Relaxed surfaces of ScAlTeO6 (P312)

Miller indices refer to the conventional cell with roughly a = 5.0 Å, c = 4.6 Å. A slab's termination, or an adsorbate's site, needn't be the most stable one. Unless it was free, the lattice is the bulk crystal's, which may come from another functional.

A (11-22) slab (7 Al, 42 O, 7 Sc and 7 Te atoms), relaxed in r2SCAN:
63
Lattice="6.7463 0 0 0 8.5855 0 0 0 27.5023" pbc="T T F"
O 6.179 8.539 7.533
O 1.56 1.531 8.329
O 1.582 7.182 8.387
Sc 2.902 8.446 8.729
Te 6.514 1.323 8.753
Al 6.613 7.21 8.784
O 4.624 1.608 8.905
O 4.641 7.045 8.939
O 4.27 4.28 9.13
O 6.533 2.876 9.897
O 6.546 5.727 9.894
O 6.628 8.579 10.099
Al 4.602 2.899 10.269
Te 4.607 5.689 10.28
Sc 1.249 4.322 10.515
O 2.719 2.78 10.679
O 2.709 5.825 10.717
O 2.637 8.569 10.805
O 4.836 4.29 11.621
O 4.708 1.545 11.662
O 4.708 7.044 11.685
Te 2.824 1.44 12.034
Al 2.841 7.147 12.037
Sc 6.133 8.578 12.116
O 0.931 1.527 12.391
O 0.942 7.075 12.375
O 0.83 4.285 12.507
O 3.039 8.578 13.286
O 2.889 2.773 13.424
O 2.899 5.825 13.419
Al 1.014 2.835 13.751
Sc 4.387 4.293 13.751
Te 1.014 5.758 13.751
O 5.885 2.773 14.078
O 5.876 5.825 14.083
O 5.735 8.578 14.217
O 1.199 4.285 14.996
O 1.098 1.527 15.112
O 1.087 7.075 15.128
Sc 2.642 8.578 15.386
Te 5.95 1.44 15.468
Al 5.934 7.147 15.466
O 4.066 1.545 15.84
O 4.066 7.044 15.817
O 3.938 4.29 15.881
O 6.137 8.569 16.697
O 6.055 2.78 16.824
O 6.065 5.825 16.785
Sc 0.779 4.322 16.987
Al 4.172 2.899 17.234
Te 4.167 5.689 17.222
O 2.147 8.579 17.403
O 2.241 2.876 17.606
O 2.228 5.727 17.608
O 4.505 4.28 18.372
O 4.15 1.608 18.597
O 4.133 7.045 18.564
Te 2.26 1.323 18.749
Al 2.161 7.21 18.718
Sc 5.873 8.446 18.774
O 0.446 7.182 19.115
O 0.468 1.531 19.174
O 2.595 8.539 19.969

A (2-1-12) slab (7 Al, 42 O, 7 Sc and 7 Te atoms), relaxed in r2SCAN:
63
Lattice="6.7463 0 0 0 8.5855 0 0 0 25.535" pbc="T T F"
O 0.508 4.307 7.28
O 0.163 1.706 7.532
O 0.088 6.753 7.546
O 2.955 1.549 7.748
O 2.934 4.294 7.673
Te 1.634 2.811 7.828
Al 1.65 5.777 7.843
O 2.851 7.019 7.876
Sc 5.094 4.37 7.961
O 5.253 0.007 9.026
Sc 3.105 8.422 9.114
O 5.149 2.831 9.202
Al 6.466 1.42 9.336
O 5.081 5.786 9.284
Te 6.493 7.163 9.342
O 0.974 0.02 9.574
O 1.114 2.831 9.63
O 1.072 5.739 9.625
O 3.407 4.308 10.789
O 3.299 1.53 10.913
O 3.303 7.062 10.916
Te 4.631 2.849 11.098
Al 4.639 5.744 11.112
O 6.017 1.517 11.194
Sc 1.268 4.325 11.154
O 6.005 7.086 11.212
O 5.869 4.3 11.371
O 1.583 0.032 12.49
O 1.485 2.772 12.582
O 1.472 5.831 12.608
Sc 6.208 0.008 12.767
Al 2.835 1.437 12.767
Te 2.835 7.192 12.767
O 4.199 5.831 12.927
O 4.088 0.032 13.045
O 4.186 2.772 12.953
O 6.548 4.3 14.164
O 6.4 1.517 14.341
O 6.412 7.086 14.323
Te 1.04 2.849 14.437
Sc 4.403 4.325 14.381
Al 1.032 5.744 14.423
O 2.371 1.53 14.622
O 2.368 7.062 14.619
O 2.263 4.308 14.746
O 4.557 2.831 15.905
O 4.599 5.739 15.91
O 4.696 0.02 15.961
Al 5.951 1.42 16.199
Te 5.924 7.163 16.193
O 0.521 2.831 16.333
O 0.59 5.786 16.251
Sc 2.565 8.422 16.421
O 0.417 0.007 16.509
Sc 0.576 4.37 17.574
Te 4.036 2.811 17.707
Al 4.02 5.777 17.692
O 2.82 7.019 17.659
O 2.716 1.549 17.787
O 2.736 4.294 17.862
O 5.508 1.706 18.003
O 5.583 6.753 17.989
O 5.162 4.307 18.255
